Relaxed structures from a DFT study of InMe3 adsorbed on dried amorphous SiO2, with strained, exposed Si and 1.4 free OH per nm²

They can include metastable forms and reference structures, such as a clean host or a free molecule. Learned potentials proposed many of the starting structures, and made any amorphous part.

A slab (C3H17InO58Si29), relaxed in r2SCAN+rVV10 with the first 34 atoms held:
108
Lattice="12.0481 0 0 -0.1842 12.0409 0 0 0 31" pbc="T T F"
H 6.495 8.504 5
H 1.397 2.37 5.221
H 5.891 4.253 5.189
H 11.44 11.547 5.236
O 0.269 11.591 5.618
O 0.771 2.226 5.933
O 8.161 3.645 6.092
H 10.633 4.226 6.212
Si 6.606 3.958 6.436
Si 6.571 8.685 6.449
Si 0.771 0.764 6.654
O 7.192 10.182 6.744
H 2.94 4.14 6.884
Si 9.444 3.98 7.027
O 5.941 2.668 7.147
O 7.549 7.546 7.092
O 5.076 8.57 7.086
O 2.237 0.405 7.21
O 6.488 5.182 7.481
O 9.145 0.083 7.704
O 11.695 0.874 7.784
O 9.067 5.368 7.81
O 3.884 10.753 7.875
O 9.703 2.679 7.951
Si 7.654 6.183 7.968
Si 7.948 10.878 8
Si 3.326 0.06 8.346
Si 10.2 1.178 8.301
Si 4.285 9.267 8.312
O 8.806 9.659 8.647
O 2.967 8.441 8.835
O 6.863 11.426 9.101
O 5.329 9.28 9.562
O 2.308 11.819 9.685
Si 2.981 4.296 8.354
O 3.084 5.888 8.514
Si 5.34 2.504 8.633
O 4.486 1.14 8.65
O 4.332 3.693 9.007
O 1.741 3.658 9.206
O 6.594 2.644 9.643
O 7.397 6.402 9.552
Si 2.867 7.039 9.597
O 10.466 1.079 9.87
O 1.404 6.792 10.255
Si 9.109 9.527 10.279
O 9.17 3.247 10.54
O 4.091 7.122 10.669
O 10.524 10.168 10.731
Si 7.069 11.624 10.682
Si 7.735 2.518 10.755
Si 1.37 3.325 10.762
O 9.015 7.996 10.786
O 8.117 0.939 10.856
Si 10.456 2.3 10.921
O 11.811 3.163 10.882
Si 7.74 7.006 11.015
Si 5.05 8.418 10.956
O 7.952 10.338 11.085
Si 2.029 0.295 11.161
O 2.098 1.935 11.209
O 6.45 7.858 11.52
O 0.313 11.912 11.496
O 5.791 11.927 11.642
O 1.774 4.633 11.681
Si 1.2 6.174 11.741
O 4.315 9.386 12.012
Si 11.331 10.767 12.015
O 8.076 5.883 12.138
O 7.212 2.973 12.187
O 10.213 1.605 12.339
O 11.729 6.131 12.322
O 2.825 11.635 12.25
O 0.207 9.558 12.578
O 1.931 7.314 12.667
Si 3.611 10.437 13.022
O 10.252 11.339 13.142
Si 9.328 0.53 13.229
Si 6.257 0.081 13.278
O 7.692 11.726 13.314
H 4.1 5.243 13.361
Si 1.2 8.583 13.413
Si 7.523 2.65 13.749
H 0.975 2.556 13.844
Si 8.255 5.698 13.76
Si 11.399 6.359 13.916
O 2.472 9.554 13.866
O 4.85 11.175 13.863
O 6.244 1.58 13.986
H 2.571 1.868 14.124
O 9.809 6.109 14.118
O 8.813 1.757 14.243
O 7.821 4.176 14.274
C 4.054 5.402 14.438
O 0.103 7.761 14.368
C 1.745 2.395 14.605
H 3.979 6.472 14.647
H 6.396 6.602 14.576
O 7.348 6.756 14.571
O 0.125 5.209 14.806
H 11.698 4.377 14.905
H 4.97 5.013 14.895
H 1.33 1.754 15.384
In 2.444 4.292 15.433
C 2.061 4.82 17.501
H 1.877 5.893 17.581
H 1.194 4.289 17.893
H 2.922 4.579 18.127

A slab (C3H17InO58Si29), relaxed in r2SCAN+rVV10 with the first 34 atoms held:
108
Lattice="12.0481 0 0 -0.1842 12.0409 0 0 0 31" pbc="T T F"
H 6.495 8.504 5
H 1.397 2.37 5.221
H 5.891 4.253 5.189
H 11.44 11.547 5.236
O 0.269 11.591 5.618
O 0.771 2.226 5.933
O 8.161 3.645 6.092
H 10.633 4.226 6.212
Si 6.606 3.958 6.436
Si 6.571 8.685 6.449
Si 0.771 0.764 6.654
O 7.192 10.182 6.744
H 2.94 4.14 6.884
Si 9.444 3.98 7.027
O 5.941 2.668 7.147
O 7.549 7.546 7.092
O 5.076 8.57 7.086
O 2.237 0.405 7.21
O 6.488 5.182 7.481
O 9.145 0.083 7.704
O 11.695 0.874 7.784
O 9.067 5.368 7.81
O 3.884 10.753 7.875
O 9.703 2.679 7.951
Si 7.654 6.183 7.968
Si 7.948 10.878 8
Si 3.326 0.06 8.346
Si 10.2 1.178 8.301
Si 4.285 9.267 8.312
O 8.806 9.659 8.647
O 2.967 8.441 8.835
O 6.863 11.426 9.101
O 5.329 9.28 9.562
O 2.308 11.819 9.685
Si 2.977 4.292 8.355
O 3.062 5.884 8.527
Si 5.34 2.506 8.635
O 4.485 1.142 8.651
O 4.335 3.699 9.003
O 1.743 3.631 9.197
O 6.592 2.643 9.649
O 7.392 6.404 9.553
Si 2.861 7.042 9.606
O 10.459 1.071 9.869
O 1.405 6.809 10.281
Si 9.113 9.531 10.275
O 9.168 3.242 10.545
O 4.099 7.123 10.664
O 10.527 10.169 10.722
Si 7.068 11.622 10.682
Si 7.731 2.516 10.763
Si 1.368 3.319 10.758
O 9.016 7.999 10.784
O 8.113 0.937 10.865
Si 10.455 2.292 10.921
O 11.808 3.152 10.873
Si 7.739 7.014 11.007
Si 5.048 8.422 10.957
O 7.955 10.337 11.084
Si 2.034 0.293 11.163
O 2.09 1.932 11.227
O 6.455 7.868 11.531
O 0.318 11.906 11.502
O 5.793 11.92 11.646
O 1.769 4.629 11.661
Si 1.211 6.169 11.764
O 4.317 9.387 12.017
Si 11.339 10.754 12.009
O 8.08 5.904 12.143
O 7.221 2.975 12.199
O 10.216 1.589 12.337
O 2.835 11.642 12.251
O 11.747 6.117 12.358
O 0.212 9.54 12.557
O 1.947 7.307 12.69
H 4.641 5.392 12.849
Si 3.61 10.438 13.028
O 10.255 11.322 13.139
Si 9.331 0.514 13.226
Si 6.26 0.073 13.281
O 7.695 11.704 13.319
Si 1.203 8.58 13.419
H 4.763 3.792 13.61
C 4.394 4.811 13.741
Si 8.297 5.664 13.744
Si 7.534 2.638 13.758
H 3.306 4.752 13.802
O 2.458 9.574 13.86
O 4.856 11.169 13.867
O 6.259 1.568 13.991
Si 11.428 6.353 13.957
O 9.813 6.149 14.113
O 8.821 1.737 14.244
O 7.881 4.162 14.275
O 0.1 7.784 14.377
H 7.23 7.541 14.469
O 7.256 6.59 14.605
O 0.125 5.256 14.889
H 11.759 4.398 15.001
H 4.87 8.441 14.984
In 5.126 5.767 15.555
C 4.649 7.866 15.888
H 3.592 8.019 16.113
H 5.231 8.281 16.712
H 5.989 3.491 16.871
C 5.99 4.55 17.134
H 7.021 4.863 17.306
H 5.445 4.668 18.072

A slab (C3H17InO58Si29), relaxed in r2SCAN+rVV10 with the first 34 atoms held:
108
Lattice="12.0481 0 0 -0.1842 12.0409 0 0 0 31" pbc="T T F"
H 6.495 8.504 5
H 1.397 2.37 5.221
H 5.891 4.253 5.189
H 11.44 11.547 5.236
O 0.269 11.591 5.618
O 0.771 2.226 5.933
O 8.161 3.645 6.092
H 10.633 4.226 6.212
Si 6.606 3.958 6.436
Si 6.571 8.685 6.449
Si 0.771 0.764 6.654
O 7.192 10.182 6.744
H 2.94 4.14 6.884
Si 9.444 3.98 7.027
O 5.941 2.668 7.147
O 7.549 7.546 7.092
O 5.076 8.57 7.086
O 2.237 0.405 7.21
O 6.488 5.182 7.481
O 9.145 0.083 7.704
O 11.695 0.874 7.784
O 9.067 5.368 7.81
O 3.884 10.753 7.875
O 9.703 2.679 7.951
Si 7.654 6.183 7.968
Si 7.948 10.878 8
Si 3.326 0.06 8.346
Si 10.2 1.178 8.301
Si 4.285 9.267 8.312
O 8.806 9.659 8.647
O 2.967 8.441 8.835
O 6.863 11.426 9.101
O 5.329 9.28 9.562
O 2.308 11.819 9.685
Si 2.977 4.292 8.355
O 3.061 5.884 8.527
Si 5.34 2.506 8.635
O 4.484 1.142 8.651
O 4.335 3.7 9.003
O 1.743 3.63 9.197
O 6.592 2.643 9.649
O 7.392 6.404 9.553
Si 2.86 7.042 9.606
O 10.458 1.07 9.869
O 1.405 6.81 10.281
Si 9.113 9.53 10.275
O 9.168 3.242 10.545
O 4.099 7.124 10.664
O 10.527 10.168 10.723
Si 7.068 11.622 10.682
Si 7.731 2.516 10.763
Si 1.367 3.318 10.757
O 9.015 7.999 10.784
O 8.113 0.937 10.865
Si 10.454 2.291 10.921
O 11.807 3.151 10.872
Si 7.739 7.014 11.008
Si 5.048 8.421 10.957
O 7.955 10.337 11.084
Si 2.033 0.293 11.163
O 2.09 1.932 11.227
O 6.454 7.868 11.531
O 0.318 11.906 11.501
O 5.792 11.92 11.646
O 1.767 4.629 11.66
Si 1.21 6.17 11.764
O 4.317 9.386 12.017
Si 11.34 10.754 12.009
O 8.079 5.905 12.144
O 7.222 2.974 12.199
O 10.215 1.588 12.337
O 2.834 11.641 12.252
O 11.746 6.118 12.358
O 0.214 9.542 12.558
O 1.946 7.307 12.69
H 4.605 5.452 12.834
Si 3.61 10.437 13.028
O 10.255 11.321 13.14
Si 9.33 0.513 13.226
Si 6.26 0.073 13.281
O 7.694 11.704 13.319
Si 1.204 8.58 13.42
H 4.791 3.834 13.542
C 4.392 4.836 13.711
Si 8.296 5.665 13.745
Si 7.534 2.638 13.759
H 3.307 4.738 13.786
O 2.46 9.572 13.861
O 4.856 11.168 13.867
O 6.259 1.568 13.99
Si 11.427 6.354 13.957
O 9.811 6.153 14.113
O 8.821 1.736 14.245
O 7.882 4.162 14.274
O 0.1 7.785 14.378
H 7.237 7.541 14.481
O 7.254 6.589 14.607
O 0.122 5.256 14.888
H 11.756 4.398 15.001
H 4.868 8.453 15.067
In 5.118 5.755 15.545
C 4.624 7.84 15.939
H 3.559 7.975 16.137
H 5.96 3.44 16.805
H 5.177 8.225 16.797
C 5.979 4.493 17.092
H 7.017 4.787 17.262
H 5.444 4.598 18.036

A slab (C3H17InO58Si29), relaxed in r2SCAN+rVV10 with the first 34 atoms held:
108
Lattice="12.0481 0 0 -0.1842 12.0409 0 0 0 31" pbc="T T F"
H 6.495 8.504 5
H 1.397 2.37 5.221
H 5.891 4.253 5.189
H 11.44 11.547 5.236
O 0.269 11.591 5.618
O 0.771 2.226 5.933
O 8.161 3.645 6.092
H 10.633 4.226 6.212
Si 6.606 3.958 6.436
Si 6.571 8.685 6.449
Si 0.771 0.764 6.654
O 7.192 10.182 6.744
H 2.94 4.14 6.884
Si 9.444 3.98 7.027
O 5.941 2.668 7.147
O 7.549 7.546 7.092
O 5.076 8.57 7.086
O 2.237 0.405 7.21
O 6.488 5.182 7.481
O 9.145 0.083 7.704
O 11.695 0.874 7.784
O 9.067 5.368 7.81
O 3.884 10.753 7.875
O 9.703 2.679 7.951
Si 7.654 6.183 7.968
Si 7.948 10.878 8
Si 3.326 0.06 8.346
Si 10.2 1.178 8.301
Si 4.285 9.267 8.312
O 8.806 9.659 8.647
O 2.967 8.441 8.835
O 6.863 11.426 9.101
O 5.329 9.28 9.562
O 2.308 11.819 9.685
Si 2.98 4.296 8.353
O 3.083 5.888 8.515
Si 5.34 2.504 8.633
O 4.486 1.14 8.65
O 4.331 3.693 9.007
O 1.741 3.658 9.206
O 6.594 2.646 9.643
O 7.397 6.402 9.552
Si 2.867 7.039 9.597
O 10.467 1.079 9.87
O 1.404 6.793 10.255
Si 9.109 9.527 10.279
O 9.17 3.247 10.54
O 4.092 7.122 10.669
O 10.524 10.168 10.732
Si 7.07 11.624 10.682
Si 7.735 2.518 10.754
Si 1.37 3.325 10.762
O 9.015 7.996 10.786
O 8.117 0.94 10.854
Si 10.456 2.3 10.921
O 11.811 3.162 10.883
Si 7.741 7.006 11.015
Si 5.051 8.418 10.956
O 7.952 10.338 11.085
Si 2.029 0.295 11.162
O 2.098 1.936 11.209
O 6.45 7.858 11.52
O 0.313 11.912 11.497
O 5.791 11.928 11.642
O 1.774 4.633 11.681
Si 1.2 6.174 11.741
O 4.315 9.386 12.012
Si 11.331 10.767 12.015
O 8.077 5.883 12.138
O 7.214 2.972 12.187
O 10.211 1.605 12.339
O 11.729 6.132 12.322
O 2.825 11.635 12.25
O 0.208 9.558 12.577
O 1.931 7.314 12.668
Si 3.612 10.437 13.022
O 10.253 11.339 13.143
Si 9.329 0.53 13.23
Si 6.257 0.082 13.278
H 4.105 5.208 13.336
O 7.692 11.727 13.313
Si 1.2 8.584 13.414
Si 7.524 2.65 13.75
H 0.967 2.556 13.834
Si 8.256 5.698 13.76
Si 11.4 6.359 13.916
O 2.472 9.554 13.866
O 4.851 11.176 13.863
O 6.245 1.58 13.987
H 2.546 1.842 14.141
O 9.809 6.108 14.119
O 8.814 1.756 14.245
O 7.823 4.175 14.275
C 4.059 5.379 14.412
O 0.103 7.761 14.369
C 1.724 2.39 14.605
H 3.985 6.451 14.609
H 6.397 6.602 14.572
O 7.349 6.755 14.571
O 0.128 5.21 14.805
H 11.702 4.377 14.903
H 4.976 4.994 14.873
H 1.288 1.765 15.387
In 2.449 4.282 15.421
C 2.087 4.822 17.49
H 1.923 5.898 17.568
H 1.214 4.307 17.889
H 2.948 4.567 18.111

A slab (C3H17InO58Si29), relaxed in r2SCAN+rVV10 with the first 34 atoms held:
108
Lattice="12.0481 0 0 -0.1842 12.0409 0 0 0 31" pbc="T T F"
H 6.495 8.504 5
H 1.397 2.37 5.221
H 5.891 4.253 5.189
H 11.44 11.547 5.236
O 0.269 11.591 5.618
O 0.771 2.226 5.933
O 8.161 3.645 6.092
H 10.633 4.226 6.212
Si 6.606 3.958 6.436
Si 6.571 8.685 6.449
Si 0.771 0.764 6.654
O 7.192 10.182 6.744
H 2.94 4.14 6.884
Si 9.444 3.98 7.027
O 5.941 2.668 7.147
O 7.549 7.546 7.092
O 5.076 8.57 7.086
O 2.237 0.405 7.21
O 6.488 5.182 7.481
O 9.145 0.083 7.704
O 11.695 0.874 7.784
O 9.067 5.368 7.81
O 3.884 10.753 7.875
O 9.703 2.679 7.951
Si 7.654 6.183 7.968
Si 7.948 10.878 8
Si 3.326 0.06 8.346
Si 10.2 1.178 8.301
Si 4.285 9.267 8.312
O 8.806 9.659 8.647
O 2.967 8.441 8.835
O 6.863 11.426 9.101
O 5.329 9.28 9.562
O 2.308 11.819 9.685
Si 2.936 4.259 8.379
Si 5.341 2.509 8.621
O 3.025 5.854 8.571
O 4.499 1.133 8.66
O 4.303 3.668 9.021
O 1.698 3.577 9.229
O 6.688 2.709 9.487
O 7.387 6.449 9.534
Si 2.875 7.042 9.629
O 10.348 0.999 9.885
Si 9.229 9.576 10.244
O 1.462 6.772 10.38
O 10.745 10.024 10.524
Si 7.672 2.644 10.742
O 4.126 7.138 10.673
Si 7.133 11.662 10.687
Si 1.326 3.194 10.784
O 9.208 3.187 10.787
O 9.043 8.057 10.765
O 7.953 1.073 10.965
O 11.794 2.907 11.005
Si 7.763 7.095 10.959
Si 5.072 8.441 10.952
Si 10.4 2.079 11.084
O 8.195 10.517 11.09
Si 2.066 0.236 11.176
O 2.136 1.867 11.257
O 6.493 7.943 11.507
O 0.386 11.777 11.487
O 1.734 4.494 11.701
O 5.854 11.783 11.691
Si 1.246 6.04 11.81
Si 11.635 10.395 11.845
O 6.868 3.349 11.937
O 0.761 9.229 11.986
O 4.374 9.383 12.047
O 8.089 5.971 12.063
O 11.752 6.068 12.349
O 2.883 11.62 12.27
O 10.201 1.233 12.461
O 2.065 7.011 12.857
Si 3.675 10.441 13.042
Si 1.41 8.457 13.243
O 10.78 10.472 13.177
Si 6.216 0.19 13.283
Si 7.116 3.048 13.502
O 7.638 11.978 13.602
Si 9.167 0.929 13.703
O 6.026 1.787 13.739
Si 8.133 5.921 13.683
O 2.568 9.47 13.849
O 8.535 2.423 13.909
Si 11.332 6.427 13.885
O 4.852 11.242 13.914
O 9.725 6.194 14.07
O 7.305 4.556 14.151
O 0.049 7.932 14.158
H 6.421 7.14 14.399
O 7.38 7.154 14.409
O 0.028 5.497 14.986
H 11.16 0.438 15.07
H 11.651 4.668 15.212
In 11.057 9.832 15.157
C 10.098 0.585 15.254
H 1.228 11.432 15.278
H 8.412 9.316 15.356
H 9.493 11.787 15.811
H 9.998 1.463 15.898
C 9.247 9.091 16.016
C 0.774 10.747 15.994
H 9.276 8.014 16.172
H 1.518 10.009 16.287
H 0.471 11.309 16.878
H 9.096 9.577 16.981

A slab (C3H17InO58Si29), relaxed in r2SCAN+rVV10 with the first 34 atoms held:
108
Lattice="12.0481 0 0 -0.1842 12.0409 0 0 0 31" pbc="T T F"
H 6.495 8.504 5
H 1.397 2.37 5.221
H 5.891 4.253 5.189
H 11.44 11.547 5.236
O 0.269 11.591 5.618
O 0.771 2.226 5.933
O 8.161 3.645 6.092
H 10.633 4.226 6.212
Si 6.606 3.958 6.436
Si 6.571 8.685 6.449
Si 0.771 0.764 6.654
O 7.192 10.182 6.744
H 2.94 4.14 6.884
Si 9.444 3.98 7.027
O 5.941 2.668 7.147
O 7.549 7.546 7.092
O 5.076 8.57 7.086
O 2.237 0.405 7.21
O 6.488 5.182 7.481
O 9.145 0.083 7.704
O 11.695 0.874 7.784
O 9.067 5.368 7.81
O 3.884 10.753 7.875
O 9.703 2.679 7.951
Si 7.654 6.183 7.968
Si 7.948 10.878 8
Si 3.326 0.06 8.346
Si 10.2 1.178 8.301
Si 4.285 9.267 8.312
O 8.806 9.659 8.647
O 2.967 8.441 8.835
O 6.863 11.426 9.101
O 5.329 9.28 9.562
O 2.308 11.819 9.685
Si 3.102 4.315 8.326
O 3.175 5.905 8.49
Si 5.375 2.482 8.63
O 4.469 1.153 8.66
O 4.443 3.727 9.016
O 1.882 3.622 9.125
O 7.331 6.403 9.54
O 6.686 2.539 9.554
Si 2.871 7.03 9.578
O 10.436 1.149 9.895
O 1.387 6.74 10.169
Si 9.069 9.459 10.261
O 11.786 3.389 10.424
Si 1.347 3.356 10.624
O 10.519 10.05 10.61
O 9.119 3.245 10.682
O 4.058 7.131 10.686
Si 7.083 11.572 10.728
Si 7.714 2.426 10.764
Si 10.543 2.464 10.834
O 8.954 7.935 10.792
O 8.14 0.876 10.923
Si 7.658 6.972 11.016
Si 4.995 8.443 10.972
Si 1.928 0.298 11.097
O 7.97 10.289 11.115
O 1.918 1.934 11.187
O 0.227 11.852 11.265
O 1.74 4.602 11.618
Si 1.13 6.125 11.65
O 6.392 7.86 11.554
Si 11.304 10.716 11.846
O 5.864 11.757 11.791
O 4.192 9.398 12.004
O 6.964 2.861 12.102
O 7.958 5.81 12.108
O 11.643 6.054 12.186
O 2.592 11.589 12.239
O 10.856 2.046 12.363
O 0.105 9.51 12.507
O 1.824 7.263 12.597
O 10.3 11.483 12.893
Si 3.37 10.389 13.007
Si 1.046 8.492 13.349
Si 10.311 0.979 13.451
Si 5.88 11.827 13.471
Si 7.465 2.401 13.574
O 8.768 1.421 13.731
Si 8.211 5.453 13.69
Si 11.336 6.206 13.8
O 2.28 9.467 13.849
O 4.425 11.208 13.929
O 6.261 1.365 14.015
O 9.753 5.918 14.014
O 7.021 10.889 14.034
O 7.93 3.883 14.148
H 6.89 7.157 14.244
O -0.057 7.658 14.266
H 9.461 9.01 14.377
H -0.053 4.188 14.485
O 0.144 5.114 14.647
O 7.191 6.319 14.606
H 0.301 1.056 14.8
C 11.279 1.131 15.013
H 11.089 2.083 15.513
C 9.372 9.164 15.452
H 11.047 0.338 15.729
In 8.187 10.912 15.708
H 8.863 8.305 15.893
H 10.364 9.248 15.89
H 8.456 1.374 16.707
H 6.797 0.76 16.806
C 7.844 0.512 16.975
H 8.006 0.279 18.025

A slab (C3H17InO58Si29), relaxed in r2SCAN+rVV10 with the first 34 atoms held:
108
Lattice="12.0481 0 0 -0.1842 12.0409 0 0 0 31" pbc="T T F"
H 6.495 8.504 5
H 1.397 2.37 5.221
H 5.891 4.253 5.189
H 11.44 11.547 5.236
O 0.269 11.591 5.618
O 0.771 2.226 5.933
O 8.161 3.645 6.092
H 10.633 4.226 6.212
Si 6.606 3.958 6.436
Si 6.571 8.685 6.449
Si 0.771 0.764 6.654
O 7.192 10.182 6.744
H 2.94 4.14 6.884
Si 9.444 3.98 7.027
O 5.941 2.668 7.147
O 7.549 7.546 7.092
O 5.076 8.57 7.086
O 2.237 0.405 7.21
O 6.488 5.182 7.481
O 9.145 0.083 7.704
O 11.695 0.874 7.784
O 9.067 5.368 7.81
O 3.884 10.753 7.875
O 9.703 2.679 7.951
Si 7.654 6.183 7.968
Si 7.948 10.878 8
Si 3.326 0.06 8.346
Si 10.2 1.178 8.301
Si 4.285 9.267 8.312
O 8.806 9.659 8.647
O 2.967 8.441 8.835
O 6.863 11.426 9.101
O 5.329 9.28 9.562
O 2.308 11.819 9.685
Si 3.103 4.315 8.326
O 3.175 5.905 8.49
Si 5.375 2.482 8.63
O 4.468 1.153 8.66
O 4.443 3.727 9.016
O 1.882 3.622 9.125
O 7.331 6.403 9.54
O 6.686 2.539 9.554
Si 2.871 7.03 9.578
O 10.436 1.149 9.895
O 1.387 6.74 10.169
Si 9.069 9.459 10.261
O 11.787 3.39 10.423
Si 1.347 3.356 10.624
O 10.518 10.05 10.61
O 9.119 3.245 10.681
O 4.058 7.131 10.686
Si 7.083 11.572 10.728
Si 7.714 2.426 10.764
Si 10.543 2.464 10.833
O 8.954 7.935 10.792
O 8.14 0.876 10.923
Si 7.658 6.972 11.016
Si 4.995 8.443 10.972
Si 1.928 0.298 11.097
O 7.97 10.289 11.115
O 1.918 1.935 11.187
O 0.227 11.852 11.265
O 1.739 4.602 11.618
Si 1.13 6.125 11.65
O 6.392 7.86 11.554
Si 11.304 10.716 11.846
O 5.864 11.757 11.791
O 4.192 9.399 12.004
O 6.964 2.862 12.103
O 7.958 5.81 12.108
O 11.643 6.054 12.186
O 2.592 11.589 12.239
O 10.855 2.046 12.362
O 0.105 9.511 12.507
O 1.824 7.263 12.597
O 10.3 11.483 12.893
Si 3.37 10.39 13.007
Si 1.046 8.493 13.349
Si 10.312 0.98 13.451
Si 5.88 11.827 13.471
Si 7.465 2.401 13.574
O 8.769 1.421 13.732
Si 8.212 5.454 13.691
Si 11.336 6.207 13.8
O 2.28 9.467 13.849
O 4.425 11.208 13.929
O 6.262 1.365 14.015
O 9.753 5.919 14.014
O 7.021 10.889 14.034
O 7.931 3.884 14.149
H 6.892 7.158 14.246
O -0.057 7.659 14.266
H 9.461 9.011 14.377
H -0.052 4.189 14.485
O 0.145 5.114 14.647
O 7.192 6.319 14.606
H 0.303 1.055 14.798
C 11.281 1.132 15.012
H 11.093 2.085 15.511
C 9.374 9.167 15.452
H 11.049 0.34 15.729
In 8.19 10.916 15.706
H 8.866 8.309 15.896
H 10.367 9.251 15.888
H 8.48 1.372 16.72
H 6.811 0.784 16.785
C 7.85 0.519 16.971
H 7.99 0.277 18.024

A slab (H8O58Si29), relaxed in r2SCAN+rVV10 with the first 34 atoms held:
95
Lattice="12.0481 0 0 -0.1842 12.0409 0 0 0 27" pbc="T T F"
H 6.495 8.504 5
H 1.397 2.37 5.221
H 5.891 4.253 5.189
H 11.44 11.547 5.236
O 0.269 11.591 5.618
O 0.771 2.226 5.933
O 8.161 3.645 6.092
H 10.633 4.226 6.212
Si 6.606 3.958 6.436
Si 6.571 8.685 6.449
Si 0.771 0.764 6.654
O 7.192 10.182 6.744
H 2.94 4.14 6.884
Si 9.444 3.98 7.027
O 5.941 2.668 7.147
O 7.549 7.546 7.092
O 5.076 8.57 7.086
O 2.237 0.405 7.21
O 6.488 5.182 7.481
O 9.145 0.083 7.704
O 11.695 0.874 7.784
O 9.067 5.368 7.81
O 3.884 10.753 7.875
O 9.703 2.679 7.951
Si 7.654 6.183 7.968
Si 7.948 10.878 8
Si 3.326 0.06 8.346
Si 10.2 1.178 8.301
Si 4.285 9.267 8.312
O 8.806 9.659 8.647
O 2.967 8.441 8.835
O 6.863 11.426 9.101
O 5.329 9.28 9.562
O 2.308 11.819 9.685
Si 2.981 4.294 8.355
O 3.067 5.886 8.523
Si 5.341 2.505 8.633
O 4.483 1.143 8.651
O 4.338 3.699 9.005
O 1.749 3.638 9.206
O 6.596 2.64 9.642
O 7.396 6.401 9.553
Si 2.86 7.041 9.605
O 10.466 1.078 9.87
O 1.405 6.796 10.278
Si 9.109 9.524 10.278
O 9.172 3.245 10.542
O 4.093 7.122 10.668
O 10.525 10.163 10.728
Si 7.071 11.622 10.682
Si 7.737 2.516 10.755
Si 1.374 3.322 10.765
O 9.013 7.993 10.785
O 8.118 0.937 10.861
Si 10.461 2.3 10.921
O 11.814 3.162 10.879
Si 7.738 7.006 11.017
Si 5.049 8.419 10.954
O 7.953 10.336 11.084
Si 2.028 0.291 11.162
O 2.093 1.931 11.231
O 6.448 7.86 11.523
O 0.312 11.91 11.495
O 5.792 11.924 11.642
O 1.792 4.626 11.678
Si 1.211 6.165 11.765
O 4.313 9.386 12.012
Si 11.335 10.758 12.011
O 8.063 5.885 12.145
O 7.213 2.975 12.185
O 10.22 1.599 12.337
O 2.822 11.634 12.255
O 11.748 6.108 12.354
O 0.223 9.556 12.565
O 1.947 7.307 12.687
Si 3.609 10.435 13.024
O 10.255 11.334 13.139
Si 9.329 0.526 13.222
Si 6.259 0.077 13.277
O 7.694 11.721 13.315
Si 1.201 8.577 13.419
Si 7.524 2.65 13.747
Si 8.271 5.697 13.764
O 2.472 9.556 13.87
O 4.852 11.172 13.863
O 6.249 1.577 13.982
Si 11.418 6.341 13.954
O 9.814 6.107 14.112
O 8.816 1.756 14.236
O 7.811 4.178 14.275
O 0.094 7.778 14.367
H 6.438 6.646 14.633
O 7.388 6.766 14.594
O 0.133 5.252 14.884
H 11.759 4.399 15.002

The free adsorbate (C3H9In), relaxed in r2SCAN+rVV10:
13
C3H9In
In -0.01 0.001 0.005
C -0.84 -1.799 -0.875
H -0.123 -2.284 -1.537
H -1.717 -1.533 -1.47
H -1.157 -2.507 -0.109
C -0.639 0.656 1.975
H 0.166 0.477 2.691
H -1.525 0.122 2.316
H -0.845 1.727 1.975
C 1.469 1.143 -1.096
H 2.441 0.653 -1.009
H 1.216 1.185 -2.156
H 1.565 2.158 -0.711
